Relaxed point defects in Zr3Ni3Sb4 (I-43d)

Each is one defect in a periodic cell, named by the atoms that it adds and removes. Nearby atoms may have rearranged, and its site needn't be the most stable one. Unless it was free, the lattice is the bulk crystal's, which may come from another functional.

Zr in place of one Ni atom (Ni23Sb32Zr25, charge -2), loosely relaxed in r2SCAN:
80
Lattice="-9.093 -9.093 0 -9.093 0 -9.093 0 -9.093 -9.093" pbc="T T T"
Sb -17.451 -17.426 -17.458
Zr -12.534 -13.599 -15.916
Ni -10.239 -9.08 -15.95
Sb -15.199 -15.182 -15.212
Ni -13.626 -11.351 -14.777
Zr -9.112 -6.813 -14.76
Sb -9.894 -12.777 -14.381
Sb -8.357 -9.822 -14.418
Zr -11.377 -10.166 -13.651
Ni -6.823 -7.959 -13.685
Ni -11.388 -14.691 -13.599
Zr -15.837 -12.692 -13.637
Sb -12.913 -12.867 -12.866
Sb -14.328 -9.822 -12.875
Sb -5.309 -9.833 -12.914
Zr -13.647 -15.926 -12.511
Ni -9.096 -11.333 -12.51
Sb -10.619 -7.559 -12.11
Sb -7.549 -6.103 -12.116
Zr -10.234 -13.627 -11.363
Ni -12.48 -9.074 -11.351
Zr -7.92 -9.129 -11.423
Ni -3.391 -9.113 -11.407
Zr -10.298 -4.567 -11.364
Ni -14.759 -13.671 -11.341
Sb -7.552 -12.125 -10.676
Sb -16.622 -12.141 -10.596
Sb -10.625 -10.609 -10.623
Ni -9.108 -15.913 -10.253
Ni -9.102 -6.753 -10.275
Zr -13.63 -11.353 -10.2
Zr -4.531 -11.381 -10.244
Sb -5.257 -8.349 -9.872
Sb -12.893 -14.394 -9.83
Sb -14.369 -8.342 -9.829
Sb -12.914 -5.28 -9.837
Ni -6.739 -10.265 -9.202
Zr -6.849 -14.752 -9.114
Ni -11.384 -12.503 -9.112
Ni -15.917 -10.213 -9.099
Zr -2.269 -7.927 -9.115
Zr -6.826 -5.654 -9.096
Ni -11.381 -3.403 -9.088
Zr -11.332 -7.91 -9.029
Sb -8.255 -8.337 -8.537
Sb -9.847 -14.382 -8.37
Sb -9.845 -5.27 -8.355
Zr -9.091 -11.36 -8.094
Ni -13.669 -6.781 -7.976
Ni -4.555 -6.835 -7.963
Zr -9.097 -2.247 -7.963
Sb -6.088 -12.1 -7.572
Sb -3.037 -10.6 -7.578
Sb -6.076 -3.001 -7.578
Sb -12.1 -10.612 -7.529
Ni -7.98 -13.643 -6.854
Zr -5.744 -9.079 -6.86
Zr -14.766 -9.084 -6.836
Ni -7.981 -4.468 -6.84
Zr -3.427 -4.549 -6.825
Zr -9.902 -9.03 -6.525
Sb -3.032 -7.565 -6.093
Sb -6.115 -6.093 -6.096
Sb -12.193 -7.469 -6.031
Ni -4.608 -2.316 -5.676
Zr -9.161 -6.465 -5.603
Sb -9.847 -12.926 -5.299
Sb -8.002 -10.223 -5.063
Ni -6.847 -7.991 -4.58
Ni -2.299 -5.707 -4.562
Zr -6.843 -3.415 -4.564
Zr -11.499 -10.479 -4.458
Sb -3.866 -3.88 -3.823
Zr -4.555 -6.854 -3.391
Ni -9.129 -11.539 -3.307
Sb -10.618 -7.585 -3.069
Sb -7.564 -6.106 -3.024
Zr -7.942 -9.117 -2.251
Ni -5.7 -4.577 -2.29
Sb -1.526 -1.537 -1.514

Ni in place of one Zr atom (Ni25Sb32Zr23, charge -4), loosely relaxed in r2SCAN:
80
Lattice="-9.093 -9.093 0 -9.093 0 -9.093 0 -9.093 -9.093" pbc="T T T"
Sb -17.412 -17.416 -17.402
Sb -12.109 -10.623 -16.66
Zr -12.497 -13.661 -15.917
Ni -10.268 -9.056 -15.949
Sb -15.189 -15.247 -15.2
Ni -13.654 -11.352 -14.781
Zr -9.077 -6.771 -14.775
Sb -9.807 -12.869 -14.388
Sb -8.532 -9.729 -14.28
Ni -11.334 -14.741 -13.659
Zr -15.889 -12.532 -13.668
Zr -11.433 -10.224 -13.634
Ni -6.891 -7.933 -13.576
Sb -5.292 -9.785 -13.055
Sb -12.902 -12.899 -12.911
Sb -14.401 -9.823 -12.886
Zr -13.657 -15.917 -12.546
Ni -9.126 -11.364 -12.489
Sb -10.629 -16.638 -12.125
Sb -10.637 -7.536 -12.088
Sb -7.582 -6.045 -12.096
Ni -14.767 -13.636 -11.38
Zr -10.211 -13.623 -11.385
Ni -12.514 -9.077 -11.382
Zr -7.955 -9.069 -11.363
Ni -3.417 -9.09 -11.405
Zr -10.236 -4.516 -11.358
Sb -7.552 -12.076 -10.65
Sb -16.649 -12.103 -10.638
Sb -10.636 -10.616 -10.63
Zr -4.544 -11.333 -10.271
Ni -9.097 -15.926 -10.24
Zr -13.636 -11.336 -10.21
Ni -9.101 -6.806 -10.213
Sb -12.88 -14.387 -9.852
Sb -5.281 -8.338 -9.866
Sb -12.891 -5.25 -9.866
Sb -14.357 -8.356 -9.736
Zr -6.794 -14.794 -9.087
Ni -11.324 -12.515 -9.129
Ni -15.954 -10.228 -9.124
Ni -6.801 -10.216 -9.109
Zr -11.39 -7.951 -9.064
Zr -2.244 -7.955 -9.106
Zr -6.829 -5.682 -9.095
Ni -11.36 -3.38 -9.109
Sb -9.803 -14.381 -8.376
Sb -8.349 -8.349 -8.352
Sb -9.835 -5.26 -8.351
Zr -9.089 -11.367 -7.954
Ni -4.551 -6.817 -7.968
Ni -13.557 -6.703 -7.955
Zr -9.014 -2.217 -7.878
Sb -5.992 -3.109 -7.667
Sb -6.064 -12.108 -7.581
Sb -12.084 -10.617 -7.608
Ni -7.948 -13.619 -6.83
Ni -10.219 -9.075 -6.831
Zr -5.691 -9.073 -6.832
Ni -7.937 -4.568 -6.836
Zr -3.349 -4.525 -6.839
Ni -6.555 -1.196 -6.347
Sb -12.111 -7.553 -6.062
Sb -3.023 -7.534 -6.084
Sb -6.066 -6.071 -6.068
Zr -9.098 -6.805 -5.654
Ni -4.426 -2.355 -5.723
Sb -9.828 -12.877 -5.288
Sb -8.351 -9.821 -5.28
Zr -11.399 -10.198 -4.57
Ni -6.815 -7.947 -4.55
Zr -6.785 -3.304 -4.594
Ni -2.264 -5.672 -4.549
Sb -3.804 -3.808 -3.806
Ni -9.091 -11.349 -3.415
Zr -4.561 -6.82 -3.349
Sb -7.562 -6.072 -3.007
Ni -5.695 -4.525 -2.29
Zr -7.939 -9.08 -2.223
Sb -1.528 -1.512 -1.543

Ni in place of one Zr atom (Ni25Sb32Zr23, charge +1, atomic moments summing to 1 μB), loosely relaxed in r2SCAN:
80
Lattice="-9.093 -9.093 0 -9.093 0 -9.093 0 -9.093 -9.093" pbc="T T T"
Sb -17.472 -17.515 -17.464
Sb -12.107 -10.623 -16.654
Zr -12.445 -13.665 -15.945
Ni -10.237 -9.076 -15.917
Sb -15.289 -15.435 -15.339
Ni -13.64 -11.373 -14.783
Zr -9.157 -6.767 -14.699
Sb -9.801 -12.897 -14.38
Sb -8.478 -9.751 -14.266
Ni -11.321 -14.76 -13.633
Zr -15.95 -12.468 -13.643
Zr -11.431 -10.258 -13.648
Ni -6.846 -7.982 -13.624
Sb -12.947 -12.963 -12.958
Sb -5.264 -9.782 -12.975
Sb -14.386 -9.825 -12.905
Zr -13.603 -15.952 -12.51
Ni -9.072 -11.39 -12.506
Sb -10.604 -16.641 -12.085
Sb -10.64 -7.553 -12.082
Sb -7.536 -6.081 -12.112
Ni -14.774 -13.639 -11.382
Zr -10.202 -13.646 -11.368
Ni -12.498 -9.116 -11.399
Ni -3.402 -9.081 -11.363
Zr -10.221 -4.54 -11.372
Zr -7.94 -9.087 -11.319
Sb -10.639 -10.664 -10.657
Sb -16.637 -12.109 -10.635
Sb -7.528 -12.083 -10.641
Ni -9.061 -15.917 -10.202
Zr -13.634 -11.349 -10.189
Zr -4.541 -11.341 -10.233
Ni -9.077 -6.817 -10.233
Sb -12.88 -5.27 -9.854
Sb -12.907 -14.357 -9.823
Sb -14.343 -8.373 -9.787
Sb -5.284 -8.348 -9.835
Zr -6.78 -14.729 -9.131
Ni -11.323 -12.519 -9.097
Ni -15.926 -10.224 -9.148
Ni -6.807 -10.235 -9.083
Zr -11.38 -7.975 -9.071
Zr -2.284 -7.933 -9.076
Zr -6.824 -5.685 -9.09
Ni -11.358 -3.396 -9.106
Sb -9.819 -5.281 -8.368
Sb -9.786 -14.364 -8.346
Sb -8.363 -8.363 -8.35
Ni -13.566 -6.773 -7.952
Ni -4.545 -6.815 -7.959
Zr -9.101 -2.278 -7.954
Zr -9.085 -11.369 -7.933
Sb -12.096 -10.62 -7.581
Sb -6.067 -12.137 -7.543
Sb -6.101 -2.931 -7.533
Ni -7.933 -13.658 -6.774
Ni -10.229 -9.09 -6.825
Zr -5.68 -9.089 -6.827
Ni -7.945 -4.541 -6.843
Zr -3.426 -4.504 -6.817
Ni -6.511 -0.338 -6.713
Sb -3.02 -7.545 -6.084
Sb -6.082 -6.071 -6.092
Sb -12.089 -7.547 -6.046
Zr -9.089 -6.812 -5.668
Ni -4.547 -2.258 -5.7
Sb -9.846 -12.876 -5.282
Sb -8.354 -9.82 -5.285
Zr -11.386 -10.193 -4.558
Ni -6.812 -7.944 -4.559
Ni -2.281 -5.673 -4.546
Zr -6.781 -3.425 -4.546
Sb -3.807 -3.795 -3.817
Ni -9.084 -11.354 -3.402
Zr -4.552 -6.831 -3.378
Sb -7.545 -6.081 -3.002
Zr -7.918 -9.085 -2.277
Ni -5.667 -4.529 -2.289
Sb -1.536 -1.529 -1.544

Ni in place of one Sb atom (Ni25Sb31Zr24, charge -2, atomic moments summing to 0.9 μB), loosely relaxed in r2SCAN:
80
Lattice="-9.093 -9.093 0 -9.093 0 -9.093 0 -9.093 -9.093" pbc="T T T"
Ni -17.531 -17.558 -17.642
Sb -12.094 -10.627 -16.623
Zr -12.505 -13.647 -15.917
Ni -10.212 -9.054 -15.917
Sb -15.231 -15.232 -15.229
Ni -13.645 -11.366 -14.763
Zr -9.15 -6.854 -14.808
Sb -9.836 -12.877 -14.377
Sb -8.351 -9.802 -14.415
Ni -11.375 -14.763 -13.658
Zr -15.912 -12.51 -13.639
Zr -11.367 -10.219 -13.633
Ni -6.831 -7.958 -13.638
Sb -12.912 -12.909 -12.911
Sb -14.374 -9.833 -12.885
Sb -5.277 -9.818 -12.899
Zr -13.638 -15.923 -12.48
Ni -9.076 -11.345 -12.5
Sb -10.624 -16.625 -12.104
Sb -10.622 -7.549 -12.094
Sb -7.563 -6.078 -12.106
Ni -14.768 -13.651 -11.38
Zr -10.25 -13.622 -11.362
Ni -12.505 -9.078 -11.353
Zr -7.945 -9.1 -11.363
Ni -3.383 -9.095 -11.365
Zr -10.215 -4.523 -11.349
Sb -16.627 -12.106 -10.631
Sb -7.555 -12.102 -10.619
Sb -10.623 -10.621 -10.617
Ni -9.069 -15.884 -10.236
Zr -13.637 -11.364 -10.23
Zr -4.53 -11.341 -10.183
Ni -9.088 -6.814 -10.218
Sb -12.882 -14.378 -9.834
Sb -14.428 -8.346 -9.8
Sb -5.247 -8.344 -9.815
Sb -12.899 -5.274 -9.815
Zr -6.878 -14.84 -9.151
Ni -11.342 -12.505 -9.077
Ni -15.885 -10.248 -9.08
Ni -6.812 -10.223 -9.097
Zr -11.36 -7.942 -9.083
Zr -6.812 -5.675 -9.094
Ni -11.35 -3.385 -9.093
Zr -2.087 -7.946 -9.032
Sb -9.801 -14.424 -8.345
Sb -8.345 -8.348 -8.347
Sb -9.814 -5.247 -8.349
Ni -13.638 -6.837 -7.956
Zr -9.084 -11.369 -7.922
Ni -4.53 -6.802 -7.95
Zr -9.028 -2.104 -7.904
Sb -6.067 -12.108 -7.557
Sb -12.108 -10.618 -7.557
Sb -6.06 -3.041 -7.552
Zr -14.873 -9.144 -6.87
Ni -7.958 -13.638 -6.835
Ni -10.222 -9.086 -6.821
Zr -5.675 -9.086 -6.81
Ni -7.953 -4.54 -6.804
Zr -3.393 -4.548 -6.817
Sb -12.11 -7.56 -6.073
Sb -3.031 -7.557 -6.065
Sb -6.075 -6.076 -6.075
Zr -9.095 -6.811 -5.651
Ni -4.535 -2.267 -5.672
Sb -9.824 -12.892 -5.276
Sb -8.345 -9.819 -5.255
Zr -11.355 -10.2 -4.534
Ni -6.795 -7.951 -4.544
Ni -2.268 -5.675 -4.542
Zr -6.812 -3.396 -4.546
Sb -3.799 -3.799 -3.794
Ni -9.09 -11.357 -3.388
Zr -4.55 -6.816 -3.371
Sb -7.558 -6.062 -3.035
Ni -5.674 -4.533 -2.27
Zr -7.933 -9.058 -2.123
Sb -1.509 -1.513 -1.509
